Relaxed surfaces of AsGeZn2LiNi5 (R3m)

Miller indices refer to the conventional cell with roughly a = 4.0 Å, c = 24.7 Å. A slab's termination, or an adsorbate's site, needn't be the most stable one. Unless it was free, the lattice is the bulk crystal's, which may come from another functional.

A (0001) slab (1 As, 1 Ge, 1 Li, 5 Ni and 2 Zn atoms), relaxed in RPBE with the first 6 atoms held:
10
Lattice="4.1069 0 0 -2.0535 3.5567 0 0 0 21.5873" pbc="T T F"
Ni 0 0 5.971
As 0 2.371 6.363
Ni 2.053 1.186 7.141
Zn 0 0 8.319
Ni 0 2.371 9.066
Zn 2.053 1.186 9.805
Ni 0 0 10.878
Ge 0 2.371 11.912
Ni 2.053 1.186 12.167
Li 0 0 13.444

A (0001) slab (1 As, 1 Ge, 1 Li, 5 Ni and 2 Zn atoms), relaxed in RPBE with the first 5 atoms held:
10
Lattice="4.1069 0 0 -2.0535 3.5567 0 0 0 21.5873" pbc="T T F"
Li 0 0 5.668
Ni 2.053 1.186 6.932
Ge 0 2.371 7.188
Ni 0 0 8.261
Zn 2.053 1.186 9.283
Ni 0 2.371 10.028
Zn 0 0 10.678
Ni 2.053 1.186 11.888
As 0 2.371 12.673
Ni 0 0 13.04

A (0001) slab with H added as an adsorbate (3 As, 3 Ge, 1 H, 3 Li, 15 Ni and 6 Zn atoms), relaxed in RPBE with the first 18 atoms held:
31
Lattice="0 7.1134 0 -6.1604 3.5567 0 0 0 21.5873" pbc="T T F"
Ni 0 0 5.971
Ni -2.053 3.557 5.971
Ni -4.107 7.113 5.971
As -4.107 2.371 6.363
As 0 2.371 6.363
As -2.053 5.928 6.363
Ni -2.053 1.186 7.141
Ni -4.107 4.742 7.141
Ni 0 4.742 7.141
Zn 0 0 8.319
Zn -2.053 3.557 8.319
Zn -4.107 7.113 8.319
Ni -4.107 2.371 9.066
Ni 0 2.371 9.066
Ni -2.053 5.928 9.066
Zn -2.053 1.186 9.805
Zn -4.107 4.742 9.805
Zn 0 4.742 9.805
Ni -6.148 3.564 10.878
Ni -2.066 3.564 10.878
Ni -4.107 7.099 10.878
Ge -0.022 2.384 11.792
Ge -2.031 5.941 11.792
Ge -4.107 9.459 11.792
Ni -2.053 1.186 12.175
Ni 0 4.742 12.175
Ni -4.107 4.742 12.277
Li -6.02 3.638 13.47
Li -2.194 3.638 13.47
Li -4.107 6.951 13.47
H -4.107 4.742 13.866
